Relaxed structures from a DFT study of Hf on Mo's site in free-standing monolayer 2H-MoSe2

They can include metastable forms and reference structures, such as a clean host or a free molecule. Learned potentials proposed many of the starting structures, and made any amorphous part.

A slab (HfMo35Se72, charge +2, net moment 2 μB), relaxed in r2SCAN+rVV10:
108
Lattice="19.822 0 0 -9.911 17.1663 0 0 0 19" pbc="T T F"
Se 6.619 1.909 7.839
Se 9.911 1.908 7.835
Se 13.21 1.912 7.841
Se -0.001 2.02 7.822
Se -1.664 4.827 7.823
Se 1.669 4.822 7.823
Se 4.963 4.771 7.838
Se 8.264 4.77 7.84
Se 11.564 4.768 7.841
Se 14.86 4.77 7.84
Se -3.306 7.639 7.839
Se 0.001 7.645 7.84
Se 3.311 7.642 7.838
Se 6.614 7.625 7.837
Se 9.911 7.624 7.84
Se 13.213 7.629 7.835
Se -4.947 10.478 7.839
Se -1.646 10.493 7.836
Se 1.653 10.49 7.836
Se 4.949 10.478 7.838
Se 8.26 10.482 7.838
Se 11.567 10.479 7.84
Se -6.565 13.313 7.824
Se -3.286 13.341 7.841
Se 0 13.345 7.836
Se 3.29 13.344 7.84
Se 6.57 13.31 7.824
Se -8.16 16.155 7.822
Se -4.901 16.195 7.824
Se -1.637 16.212 7.838
Se 1.642 16.209 7.839
Se 4.899 16.193 7.822
Se 8.161 16.157 7.822
Se 3.306 1.908 7.857
Se 16.527 1.903 7.857
Se 9.912 13.349 7.857
Mo 9.915 0.004 9.5
Mo 13.198 0.001 9.501
Mo 4.969 2.865 9.5
Mo 8.268 2.862 9.5
Mo 11.557 2.858 9.5
Mo 14.867 2.861 9.501
Mo -1.67 2.965 9.5
Mo 1.672 2.957 9.499
Mo 0.003 5.738 9.5
Mo 3.316 5.739 9.5
Mo 6.609 5.723 9.5
Mo 9.915 5.72 9.5
Mo 13.215 5.729 9.5
Mo 16.509 5.735 9.5
Mo -1.652 8.594 9.5
Mo 1.654 8.59 9.5
Mo 4.963 8.579 9.5
Mo 8.259 8.582 9.5
Mo 11.565 8.575 9.5
Mo 14.865 8.577 9.5
Mo -6.596 11.431 9.5
Mo -3.296 11.433 9.5
Mo 0.004 11.441 9.5
Mo 3.299 11.439 9.5
Mo 6.599 11.425 9.5
Mo 9.913 11.43 9.5
Mo -8.184 14.238 9.501
Mo 8.187 14.24 9.5
Mo -4.937 14.295 9.501
Mo -1.639 14.303 9.5
Mo 1.641 14.3 9.5
Mo 4.944 14.294 9.5
Mo -6.512 17.136 9.501
Mo 6.508 17.13 9.5
Hf -9.906 17.164 9.499
Mo -3.286 17.163 9.5
Se 3.306 1.908 11.143
Se 16.527 1.902 11.144
Se 9.912 13.349 11.144
Se 6.619 1.909 11.161
Se 9.911 1.908 11.165
Se 13.209 1.912 11.16
Se -0.001 2.019 11.177
Se -1.664 4.827 11.178
Se 1.669 4.822 11.176
Se 4.963 4.771 11.162
Se 8.264 4.771 11.16
Se 11.564 4.768 11.159
Se 14.859 4.771 11.161
Se -3.306 7.639 11.162
Se 0.001 7.645 11.16
Se 3.311 7.642 11.162
Se 6.614 7.625 11.163
Se 9.911 7.624 11.16
Se 13.213 7.629 11.165
Se -4.947 10.478 11.162
Se -1.646 10.493 11.165
Se 1.653 10.49 11.164
Se 4.949 10.478 11.162
Se 8.26 10.482 11.163
Se 11.567 10.479 11.161
Se -6.564 13.313 11.177
Se -3.285 13.341 11.16
Se 0.001 13.345 11.165
Se 3.29 13.344 11.16
Se 6.57 13.31 11.176
Se -8.16 16.156 11.178
Se -4.9 16.195 11.178
Se -1.637 16.212 11.162
Se 1.642 16.209 11.162
Se 4.9 16.193 11.177
Se 8.162 16.157 11.177

A slab (HfMo35Se72, charge +2), relaxed in r2SCAN+rVV10:
108
Lattice="19.822 0 0 -9.911 17.1663 0 0 0 19" pbc="T T F"
Se 6.612 1.915 7.841
Se 9.913 1.911 7.836
Se 13.201 1.911 7.837
Se 16.516 1.917 7.843
Se 0.009 2.037 7.84
Se -1.674 4.829 7.837
Se 1.667 4.847 7.822
Se 4.964 4.771 7.841
Se 8.259 4.769 7.84
Se 11.558 4.773 7.838
Se 14.858 4.771 7.842
Se -3.312 7.649 7.834
Se 3.308 7.645 7.838
Se 6.61 7.631 7.836
Se 9.913 7.625 7.839
Se 13.208 7.626 7.835
Se 0 7.655 7.838
Se -4.944 10.475 7.834
Se -1.651 10.492 7.836
Se 1.647 10.496 7.835
Se 4.946 10.478 7.836
Se 8.254 10.478 7.837
Se 11.559 10.483 7.843
Se -6.565 13.303 7.835
Se -3.284 13.34 7.839
Se 0.002 13.347 7.835
Se 3.281 13.339 7.833
Se 6.567 13.31 7.84
Se 9.918 13.347 7.845
Se -8.142 16.155 7.839
Se -4.88 16.188 7.821
Se -1.637 16.21 7.838
Se 1.635 16.212 7.836
Se 4.9 16.201 7.841
Se 8.158 16.154 7.836
Se 3.289 1.898 7.86
Hf 0.002 0 9.499
Mo 6.629 0.004 9.5
Mo 9.908 0.005 9.5
Mo 13.184 0.005 9.499
Mo -1.687 2.941 9.499
Mo 4.947 2.859 9.5
Mo 8.266 2.859 9.5
Mo 11.558 2.867 9.499
Mo 14.86 2.855 9.499
Mo 1.669 2.99 9.5
Mo 3.318 5.74 9.5
Mo 6.609 5.73 9.5
Mo 9.908 5.721 9.5
Mo 13.21 5.725 9.499
Mo -3.322 5.754 9.499
Mo 0.002 5.752 9.5
Mo -1.656 8.593 9.5
Mo 1.653 8.6 9.5
Mo 4.957 8.58 9.5
Mo 8.261 8.577 9.5
Mo 11.564 8.579 9.5
Mo 14.858 8.58 9.5
Mo -6.59 11.414 9.5
Mo -3.298 11.437 9.5
Mo -0.003 11.444 9.5
Mo 3.296 11.439 9.5
Mo 6.597 11.417 9.5
Mo 9.9 11.443 9.5
Mo -8.204 14.233 9.5
Mo -4.932 14.294 9.5
Mo -1.637 14.3 9.5
Mo 1.643 14.303 9.5
Mo 4.921 14.285 9.5
Mo 8.209 14.251 9.5
Mo -6.486 17.119 9.5
Mo 6.537 17.155 9.499
Se 3.289 1.899 11.14
Se 6.613 1.915 11.159
Se 9.914 1.911 11.164
Se 13.201 1.911 11.161
Se 16.516 1.916 11.155
Se 0.009 2.037 11.158
Se -1.674 4.828 11.162
Se 1.666 4.847 11.178
Se 4.964 4.772 11.16
Se 8.26 4.769 11.159
Se 11.559 4.773 11.161
Se 14.858 4.771 11.157
Se -3.312 7.649 11.165
Se 3.308 7.645 11.162
Se 6.61 7.631 11.164
Se 9.913 7.625 11.161
Se 13.208 7.626 11.164
Se -0.001 7.654 11.161
Se -4.944 10.475 11.165
Se -1.651 10.492 11.164
Se 1.647 10.497 11.164
Se 4.946 10.479 11.163
Se 8.254 10.478 11.163
Se 11.559 10.483 11.157
Se -6.565 13.303 11.164
Se -3.283 13.34 11.161
Se 0.003 13.347 11.164
Se 3.281 13.339 11.166
Se 6.567 13.31 11.159
Se 9.918 13.347 11.155
Se -8.142 16.156 11.16
Se -4.88 16.187 11.179
Se -1.637 16.21 11.162
Se 1.635 16.212 11.163
Se 4.9 16.201 11.157
Se 8.158 16.154 11.163

A slab (HfMo35Se72, net moment 2 μB), relaxed in r2SCAN+rVV10:
108
Lattice="19.822 0 0 -9.911 17.1663 0 0 0 19" pbc="T T F"
Se 3.317 1.914 7.84
Se 6.616 1.909 7.844
Se 9.911 1.909 7.841
Se 13.212 1.909 7.843
Se -0.005 2.014 7.81
Se -1.66 4.824 7.829
Se 1.668 4.797 7.845
Se 4.962 4.775 7.844
Se 8.263 4.77 7.841
Se 11.562 4.769 7.843
Se 14.864 4.773 7.841
Se -3.304 7.642 7.841
Se 0.004 7.646 7.84
Se 3.307 7.64 7.837
Se 6.609 7.628 7.842
Se 9.912 7.628 7.844
Se 13.215 7.629 7.84
Se -4.945 10.483 7.841
Se -1.646 10.493 7.838
Se 1.649 10.491 7.839
Se 4.947 10.479 7.84
Se 8.26 10.486 7.843
Se 11.565 10.485 7.842
Se -6.562 13.315 7.828
Se -3.287 13.347 7.841
Se 0 13.348 7.839
Se 3.288 13.342 7.842
Se 6.564 13.312 7.825
Se -8.17 16.153 7.81
Se -4.922 16.211 7.845
Se -1.64 16.209 7.837
Se 1.639 16.21 7.84
Se 4.902 16.194 7.825
Se 8.17 16.16 7.834
Se 16.526 1.906 7.863
Se 9.914 13.359 7.865
Hf 0.038 0.02 9.5
Mo 3.351 0.015 9.5
Mo 9.91 0 9.5
Mo 1.687 2.893 9.5
Mo 4.963 2.865 9.5
Mo 8.265 2.865 9.5
Mo 11.562 2.86 9.5
Mo 14.863 2.867 9.5
Mo -1.655 2.955 9.5
Mo -3.311 5.74 9.5
Mo -0.002 5.747 9.5
Mo 3.315 5.747 9.5
Mo 6.614 5.724 9.5
Mo 9.912 5.722 9.5
Mo 13.215 5.725 9.5
Mo -4.955 8.582 9.5
Mo -1.649 8.593 9.5
Mo 1.656 8.591 9.5
Mo 4.955 8.581 9.5
Mo 8.258 8.581 9.5
Mo 11.566 8.581 9.5
Mo -6.596 11.429 9.5
Mo -3.293 11.441 9.5
Mo 0.001 11.444 9.5
Mo 3.297 11.437 9.5
Mo 6.595 11.429 9.5
Mo 9.914 11.436 9.5
Mo 8.178 14.24 9.5
Mo -8.176 14.252 9.5
Mo -4.936 14.291 9.5
Mo -1.642 14.305 9.5
Mo 1.643 14.302 9.5
Mo 4.938 14.294 9.5
Mo 6.512 17.13 9.5
Mo -3.276 17.162 9.5
Mo 3.284 17.162 9.5
Se 16.526 1.905 11.137
Se 9.913 13.359 11.136
Se 3.317 1.914 11.16
Se 6.616 1.909 11.156
Se 9.912 1.909 11.158
Se 13.212 1.909 11.157
Se -0.005 2.014 11.189
Se -1.66 4.824 11.171
Se 1.667 4.797 11.155
Se 4.962 4.775 11.157
Se 8.263 4.77 11.159
Se 11.562 4.769 11.156
Se 14.863 4.773 11.159
Se -3.304 7.642 11.159
Se 0.004 7.646 11.16
Se 3.307 7.64 11.163
Se 6.609 7.628 11.159
Se 9.912 7.628 11.156
Se 13.215 7.629 11.159
Se -4.945 10.482 11.159
Se -1.646 10.493 11.161
Se 1.649 10.491 11.161
Se 4.947 10.48 11.16
Se 8.259 10.485 11.158
Se 11.565 10.485 11.159
Se -6.562 13.315 11.173
Se -3.287 13.346 11.16
Se 0 13.348 11.161
Se 3.288 13.342 11.158
Se 6.564 13.313 11.176
Se -8.17 16.154 11.19
Se -4.922 16.211 11.155
Se -1.64 16.209 11.163
Se 1.638 16.21 11.16
Se 4.902 16.194 11.174
Se 8.171 16.16 11.166

A slab (HfMo35Se72), relaxed in r2SCAN+rVV10:
108
Lattice="19.822 0 0 -9.911 17.1663 0 0 0 19" pbc="T T F"
Se 3.326 1.913 7.839
Se 6.619 1.909 7.843
Se 9.914 1.908 7.84
Se 13.218 1.908 7.841
Se 0.002 2.008 7.839
Se -1.658 4.834 7.822
Se 1.671 4.802 7.844
Se 4.963 4.776 7.843
Se 8.264 4.77 7.84
Se 11.566 4.767 7.844
Se 14.868 4.765 7.841
Se -3.306 7.642 7.843
Se 0.004 7.648 7.839
Se 3.308 7.643 7.834
Se 6.61 7.628 7.843
Se 9.912 7.624 7.84
Se 13.215 7.627 7.84
Se -4.948 10.486 7.838
Se -1.65 10.495 7.838
Se 1.649 10.492 7.841
Se 4.945 10.48 7.834
Se 8.256 10.48 7.843
Se 11.567 10.479 7.843
Se -6.596 13.332 7.848
Se -3.296 13.347 7.84
Se -0.003 13.348 7.838
Se 3.29 13.339 7.839
Se 6.588 13.318 7.844
Se 9.917 13.33 7.839
Se -8.175 16.164 7.76
Se -4.933 16.213 7.848
Se -1.645 16.209 7.838
Se 1.64 16.208 7.843
Se 4.895 16.184 7.822
Se 8.173 16.161 7.84
Se 16.547 1.891 7.871
Mo 3.339 0.022 9.5
Mo 6.63 -0.001 9.5
Mo 9.908 0.001 9.499
Mo 13.202 -0.001 9.499
Mo 1.695 2.897 9.5
Mo 4.968 2.866 9.5
Mo 8.268 2.866 9.499
Mo 11.566 2.856 9.499
Mo 14.873 2.858 9.499
Mo -1.637 2.976 9.5
Mo -3.309 5.733 9.5
Mo -0.003 5.749 9.5
Mo 6.615 5.722 9.5
Mo 9.913 5.721 9.499
Mo 13.221 5.722 9.499
Mo 3.317 5.753 9.5
Mo -4.958 8.585 9.499
Mo -1.649 8.595 9.499
Mo 1.657 8.59 9.5
Mo 4.952 8.585 9.499
Mo 8.263 8.577 9.499
Mo 11.563 8.573 9.499
Mo -6.595 11.425 9.499
Mo -3.299 11.441 9.499
Mo -0.002 11.445 9.499
Mo 3.301 11.437 9.499
Mo 6.588 11.417 9.499
Mo 9.912 11.431 9.499
Mo -4.941 14.297 9.5
Mo -1.647 14.303 9.499
Mo 1.643 14.297 9.499
Mo 4.931 14.294 9.499
Mo 8.25 14.251 9.5
Mo 11.561 14.263 9.5
Hf -9.812 17.111 9.5
Mo 6.516 17.095 9.499
Se 16.547 1.891 11.128
Se 3.325 1.913 11.161
Se 6.62 1.909 11.156
Se 9.914 1.908 11.159
Se 13.218 1.908 11.158
Se 0.002 2.008 11.16
Se -1.658 4.835 11.177
Se 1.671 4.802 11.155
Se 4.963 4.777 11.156
Se 8.264 4.77 11.159
Se 11.566 4.767 11.154
Se 14.867 4.765 11.158
Se -3.306 7.642 11.156
Se 0.004 7.648 11.16
Se 3.308 7.644 11.165
Se 6.61 7.628 11.155
Se 9.912 7.624 11.159
Se 13.215 7.627 11.159
Se -4.948 10.486 11.161
Se -1.65 10.495 11.16
Se 1.649 10.492 11.158
Se 4.945 10.48 11.164
Se 8.256 10.48 11.156
Se 11.567 10.479 11.156
Se -6.596 13.331 11.151
Se -3.296 13.347 11.159
Se -0.003 13.348 11.16
Se 3.29 13.339 11.16
Se 6.588 13.318 11.155
Se 9.916 13.33 11.161
Se -8.176 16.164 11.24
Se -4.932 16.213 11.151
Se -1.645 16.209 11.161
Se 1.64 16.208 11.156
Se 4.896 16.185 11.177
Se 8.173 16.161 11.159

A slab (HfMo35Se72, charge +1, net moment 3 μB), relaxed in r2SCAN+rVV10:
108
Lattice="19.822 0 0 -9.911 17.1663 0 0 0 19" pbc="T T F"
Se 6.615 1.912 7.845
Se 9.91 1.911 7.839
Se 13.206 1.912 7.839
Se 0.002 2.021 7.824
Se -1.665 4.823 7.828
Se 1.666 4.822 7.831
Se 4.963 4.773 7.847
Se 8.261 4.77 7.846
Se 11.559 4.771 7.843
Se 14.859 4.775 7.841
Se -3.309 7.641 7.842
Se 0.001 7.645 7.847
Se 3.309 7.639 7.846
Se 6.609 7.626 7.843
Se 9.91 7.626 7.845
Se 13.211 7.628 7.84
Se -4.948 10.48 7.842
Se -1.649 10.491 7.841
Se 1.649 10.49 7.841
Se 4.948 10.477 7.842
Se 8.258 10.479 7.843
Se 11.563 10.481 7.842
Se -6.567 13.313 7.827
Se -3.29 13.343 7.844
Se 0 13.347 7.839
Se 3.29 13.342 7.841
Se 6.568 13.311 7.823
Se -8.158 16.156 7.824
Se -4.901 16.197 7.827
Se -1.64 16.211 7.841
Se 1.638 16.211 7.838
Se 4.902 16.197 7.821
Se 8.164 16.156 7.82
Se 3.305 1.907 7.863
Se 16.519 1.908 7.856
Se 9.912 13.35 7.856
Hf 0.002 -0.001 9.499
Mo 6.626 -0.001 9.503
Mo 9.911 0.005 9.5
Mo 13.196 -0.001 9.497
Mo 4.965 2.866 9.506
Mo 8.265 2.861 9.503
Mo 11.558 2.861 9.5
Mo 14.858 2.866 9.499
Mo -1.672 2.957 9.501
Mo 1.672 2.957 9.505
Mo -3.313 5.739 9.502
Mo 0 5.739 9.505
Mo 3.312 5.737 9.507
Mo 6.61 5.726 9.506
Mo 9.911 5.722 9.503
Mo 13.211 5.726 9.501
Mo -1.655 8.592 9.503
Mo 1.655 8.592 9.505
Mo 4.96 8.58 9.505
Mo 8.257 8.578 9.503
Mo 11.565 8.578 9.502
Mo 14.862 8.58 9.502
Mo -6.598 11.428 9.501
Mo -3.297 11.436 9.502
Mo 0 11.444 9.502
Mo 3.298 11.437 9.501
Mo 6.597 11.428 9.5
Mo 9.91 11.434 9.501
Mo -8.187 14.238 9.501
Mo 8.187 14.239 9.498
Mo -4.941 14.296 9.502
Mo -1.642 14.303 9.501
Mo 1.643 14.303 9.499
Mo 4.941 14.297 9.497
Mo -6.512 17.135 9.504
Mo 6.514 17.135 9.496
Se 3.304 1.906 11.147
Se 16.518 1.905 11.141
Se 9.909 13.352 11.143
Se 6.617 1.91 11.164
Se 9.913 1.909 11.162
Se 13.207 1.91 11.157
Se -0.001 2.017 11.179
Se -1.667 4.821 11.178
Se 1.664 4.821 11.18
Se 4.964 4.773 11.166
Se 8.263 4.769 11.162
Se 11.561 4.769 11.159
Se 14.858 4.772 11.16
Se -3.31 7.641 11.163
Se -0.001 7.646 11.163
Se 3.309 7.641 11.166
Se 6.611 7.628 11.166
Se 9.911 7.626 11.161
Se 13.211 7.627 11.163
Se -4.949 10.48 11.162
Se -1.649 10.492 11.164
Se 1.65 10.493 11.164
Se 4.949 10.481 11.162
Se 8.258 10.482 11.16
Se 11.563 10.482 11.161
Se -6.568 13.313 11.176
Se -3.289 13.343 11.159
Se 0.001 13.349 11.162
Se 3.291 13.345 11.157
Se 6.567 13.314 11.173
Se -8.162 16.155 11.178
Se -4.901 16.196 11.179
Se -1.638 16.211 11.161
Se 1.64 16.211 11.158
Se 4.902 16.197 11.171
Se 8.162 16.156 11.174

A slab (HfMo35Se72, charge +1, net moment 1 μB), relaxed in r2SCAN+rVV10:
108
Lattice="19.822 0 0 -9.911 17.1663 0 0 0 19" pbc="T T F"
Se 6.617 1.913 7.841
Se 9.912 1.912 7.84
Se 13.206 1.912 7.843
Se 0 2.024 7.823
Se -1.666 4.826 7.827
Se 1.666 4.827 7.825
Se 4.964 4.776 7.84
Se 8.262 4.772 7.842
Se 11.561 4.772 7.843
Se 14.859 4.775 7.843
Se -3.309 7.644 7.84
Se 0 7.65 7.842
Se 3.309 7.645 7.839
Se 6.611 7.631 7.838
Se 9.912 7.628 7.843
Se 13.212 7.63 7.839
Se -4.947 10.481 7.84
Se -1.648 10.495 7.838
Se 1.649 10.495 7.839
Se 4.947 10.482 7.841
Se 8.258 10.484 7.842
Se 11.564 10.484 7.842
Se -6.566 13.313 7.828
Se -3.287 13.344 7.843
Se 0 13.35 7.839
Se 3.288 13.345 7.844
Se 6.566 13.314 7.829
Se -8.16 16.158 7.824
Se -4.899 16.198 7.826
Se -1.638 16.213 7.84
Se 1.639 16.213 7.842
Se 4.9 16.198 7.829
Se 8.161 16.158 7.826
Se 3.304 1.91 7.858
Se 16.519 1.91 7.859
Se 9.911 13.353 7.859
Hf 0.001 0.002 9.5
Mo 6.628 0.001 9.501
Mo 9.911 0.006 9.502
Mo 13.194 0.001 9.503
Mo 4.965 2.867 9.499
Mo 8.265 2.863 9.501
Mo 11.558 2.863 9.502
Mo 14.858 2.867 9.502
Mo -1.672 2.96 9.5
Mo 1.673 2.961 9.499
Mo -3.313 5.742 9.501
Mo 0.001 5.743 9.5
Mo 3.314 5.742 9.499
Mo 6.611 5.729 9.5
Mo 9.911 5.724 9.501
Mo 13.212 5.729 9.501
Mo -1.655 8.595 9.501
Mo 1.655 8.595 9.5
Mo 4.96 8.582 9.5
Mo 8.257 8.581 9.501
Mo 11.565 8.58 9.501
Mo 14.862 8.582 9.501
Mo -6.596 11.429 9.501
Mo -3.297 11.439 9.501
Mo 0 11.446 9.501
Mo 3.297 11.439 9.502
Mo 6.597 11.428 9.502
Mo 9.911 11.437 9.502
Mo -8.186 14.239 9.501
Mo 8.186 14.24 9.502
Mo -4.938 14.298 9.501
Mo -1.641 14.305 9.502
Mo 1.642 14.305 9.502
Mo 4.938 14.297 9.503
Mo -6.511 17.137 9.5
Mo 6.512 17.138 9.502
Se 3.303 1.91 11.141
Se 16.52 1.91 11.143
Se 9.912 13.353 11.144
Se 6.616 1.913 11.159
Se 9.911 1.912 11.163
Se 13.206 1.913 11.162
Se 0.001 2.024 11.176
Se -1.665 4.826 11.174
Se 1.667 4.826 11.173
Se 4.963 4.775 11.158
Se 8.262 4.772 11.159
Se 11.56 4.772 11.16
Se 14.859 4.775 11.16
Se -3.308 7.644 11.162
Se 0 7.649 11.158
Se 3.309 7.644 11.161
Se 6.61 7.63 11.163
Se 9.911 7.628 11.159
Se 13.212 7.63 11.163
Se -4.947 10.481 11.162
Se -1.648 10.494 11.164
Se 1.649 10.494 11.164
Se 4.947 10.481 11.162
Se 8.258 10.483 11.161
Se 11.564 10.484 11.16
Se -6.566 13.314 11.175
Se -3.288 13.344 11.16
Se 0 13.349 11.164
Se 3.288 13.344 11.161
Se 6.566 13.313 11.175
Se -8.16 16.159 11.177
Se -4.899 16.199 11.175
Se -1.638 16.213 11.162
Se 1.638 16.213 11.163
Se 4.901 16.199 11.176
Se 8.162 16.159 11.177

A slab (HfMo35Se72, charge +1, net moment 3 μB), relaxed in HSE06:
108
Lattice="19.6876 0 0 -9.8438 17.05 0 0 0 19" pbc="T T F"
Se 6.573 1.897 7.848
Se 9.844 1.897 7.845
Se 13.116 1.898 7.848
Se 0 2.022 7.826
Se 4.93 4.742 7.848
Se 8.206 4.737 7.849
Se 11.482 4.737 7.849
Se 14.758 4.742 7.848
Se -1.654 4.797 7.828
Se 1.655 4.797 7.828
Se -3.287 7.591 7.847
Se 0 7.597 7.849
Se 3.287 7.591 7.847
Se 6.566 7.576 7.846
Se 9.844 7.574 7.849
Se 13.123 7.576 7.845
Se -4.913 10.407 7.847
Se -1.637 10.421 7.845
Se 1.638 10.421 7.845
Se 4.914 10.407 7.847
Se 8.202 10.409 7.848
Se 11.487 10.409 7.848
Se -6.516 13.218 7.828
Se 6.517 13.218 7.828
Se -3.264 13.251 7.849
Se 0 13.257 7.845
Se 3.265 13.251 7.849
Se -8.092 16.039 7.826
Se 8.093 16.039 7.826
Se -4.861 16.084 7.828
Se -1.626 16.101 7.847
Se 1.627 16.101 7.847
Se 4.862 16.084 7.828
Se 3.283 1.895 7.871
Se 16.405 1.895 7.871
Se 9.844 13.259 7.871
Hf 0.001 0 9.5
Mo 9.844 0.005 9.5
Mo 4.936 2.849 9.5
Mo 8.209 2.841 9.5
Mo 11.479 2.841 9.5
Mo 14.752 2.849 9.5
Mo -1.662 2.954 9.5
Mo 1.663 2.954 9.5
Mo -3.288 5.702 9.5
Mo 0 5.703 9.5
Mo 3.289 5.702 9.5
Mo 6.566 5.688 9.5
Mo 9.844 5.683 9.5
Mo 13.123 5.688 9.5
Mo -1.644 8.535 9.5
Mo 1.644 8.535 9.5
Mo 4.927 8.522 9.5
Mo 8.201 8.52 9.5
Mo 11.488 8.52 9.5
Mo 14.762 8.522 9.5
Mo -6.55 11.35 9.5
Mo -3.274 11.358 9.5
Mo 0 11.366 9.5
Mo 3.275 11.358 9.5
Mo 6.551 11.35 9.5
Mo 9.844 11.35 9.5
Mo -8.116 14.133 9.5
Mo 8.117 14.133 9.5
Mo -4.904 14.198 9.5
Mo -1.63 14.206 9.5
Mo 1.631 14.206 9.5
Mo 4.905 14.198 9.5
Mo -6.453 17.012 9.5
Mo -3.261 17.047 9.5
Mo 3.262 17.047 9.5
Mo 6.454 17.012 9.5
Se 3.283 1.895 11.13
Se 16.405 1.895 11.13
Se 9.844 13.259 11.13
Se 6.573 1.897 11.153
Se 9.844 1.897 11.155
Se 13.116 1.897 11.153
Se 0 2.021 11.174
Se 4.93 4.742 11.153
Se 8.206 4.737 11.151
Se 11.482 4.737 11.151
Se 14.758 4.742 11.153
Se -1.654 4.797 11.172
Se 1.655 4.797 11.172
Se -3.287 7.591 11.154
Se 0 7.597 11.151
Se 3.287 7.591 11.154
Se 6.566 7.576 11.155
Se 9.844 7.574 11.151
Se 13.123 7.576 11.155
Se -4.913 10.407 11.154
Se -1.637 10.421 11.156
Se 1.638 10.421 11.156
Se 4.914 10.408 11.154
Se 8.202 10.409 11.153
Se 11.487 10.409 11.153
Se -6.516 13.218 11.172
Se 6.517 13.218 11.172
Se -3.264 13.251 11.151
Se 0 13.257 11.156
Se 3.265 13.251 11.151
Se -8.093 16.039 11.174
Se 8.093 16.039 11.174
Se -4.861 16.084 11.173
Se -1.626 16.101 11.154
Se 1.627 16.101 11.154
Se 4.862 16.084 11.172

A slab (HfMo35Se72, charge +1, net moment 1 μB), relaxed in HSE06:
108
Lattice="19.6876 0 0 -9.8438 17.05 0 0 0 19" pbc="T T F"
Se 6.573 1.898 7.848
Se 9.844 1.897 7.846
Se 13.116 1.898 7.848
Se 0 2.025 7.827
Se 4.93 4.743 7.848
Se 8.206 4.738 7.849
Se 11.482 4.738 7.849
Se 14.758 4.743 7.848
Se -1.655 4.799 7.829
Se 1.655 4.799 7.828
Se -3.287 7.592 7.846
Se 0 7.598 7.849
Se 3.288 7.592 7.846
Se 6.566 7.576 7.846
Se 9.844 7.574 7.849
Se 13.122 7.576 7.846
Se -4.912 10.407 7.846
Se -1.637 10.421 7.845
Se 1.638 10.421 7.845
Se 4.913 10.407 7.846
Se 8.202 10.409 7.848
Se 11.487 10.409 7.848
Se -6.516 13.218 7.83
Se 6.517 13.218 7.83
Se -3.264 13.251 7.849
Se 0 13.257 7.845
Se 3.264 13.251 7.849
Se -8.093 16.04 7.827
Se 8.094 16.04 7.827
Se -4.86 16.084 7.829
Se -1.626 16.101 7.846
Se 1.626 16.101 7.846
Se 4.861 16.084 7.829
Se 3.282 1.896 7.87
Se 16.406 1.896 7.87
Se 9.844 13.259 7.869
Hf 0.001 0.001 9.5
Mo 9.844 0.005 9.5
Mo 4.935 2.849 9.5
Mo 8.209 2.842 9.5
Mo 11.48 2.842 9.5
Mo 14.753 2.849 9.5
Mo -1.663 2.955 9.5
Mo 1.664 2.955 9.5
Mo -3.289 5.703 9.5
Mo 0 5.704 9.5
Mo 3.29 5.703 9.5
Mo 6.566 5.688 9.5
Mo 9.844 5.683 9.5
Mo 13.122 5.688 9.5
Mo -1.644 8.535 9.5
Mo 1.645 8.535 9.5
Mo 4.927 8.522 9.5
Mo 8.201 8.52 9.5
Mo 11.487 8.52 9.5
Mo 14.762 8.522 9.5
Mo -6.549 11.349 9.5
Mo 6.55 11.349 9.5
Mo -3.274 11.359 9.5
Mo 0 11.367 9.5
Mo 3.275 11.359 9.5
Mo 9.844 11.353 9.5
Mo -8.119 14.132 9.5
Mo 8.12 14.132 9.5
Mo -4.903 14.198 9.5
Mo -1.63 14.206 9.5
Mo 1.631 14.206 9.5
Mo 4.904 14.198 9.5
Mo -6.453 17.013 9.5
Mo -3.26 17.048 9.5
Mo 3.26 17.048 9.5
Mo 6.455 17.013 9.5
Se 3.282 1.896 11.13
Se 16.406 1.896 11.13
Se 9.844 13.259 11.131
Se 6.573 1.898 11.153
Se 9.844 1.898 11.155
Se 13.115 1.898 11.153
Se 0 2.024 11.173
Se 4.93 4.743 11.152
Se 8.206 4.738 11.151
Se 11.482 4.738 11.151
Se 14.758 4.743 11.152
Se -1.655 4.799 11.172
Se 1.655 4.799 11.172
Se -3.287 7.591 11.154
Se 0 7.597 11.151
Se 3.287 7.591 11.154
Se 6.566 7.576 11.155
Se 9.844 7.574 11.152
Se 13.122 7.576 11.155
Se -4.912 10.407 11.154
Se -1.637 10.421 11.156
Se 1.638 10.421 11.156
Se 4.913 10.407 11.154
Se 8.202 10.409 11.153
Se 11.487 10.409 11.152
Se -6.516 13.218 11.171
Se 6.517 13.218 11.171
Se -3.264 13.251 11.152
Se 0 13.257 11.156
Se 3.264 13.251 11.152
Se -8.093 16.04 11.173
Se 8.094 16.04 11.173
Se -4.861 16.084 11.172
Se -1.626 16.101 11.154
Se 1.626 16.101 11.154
Se 4.861 16.084 11.171
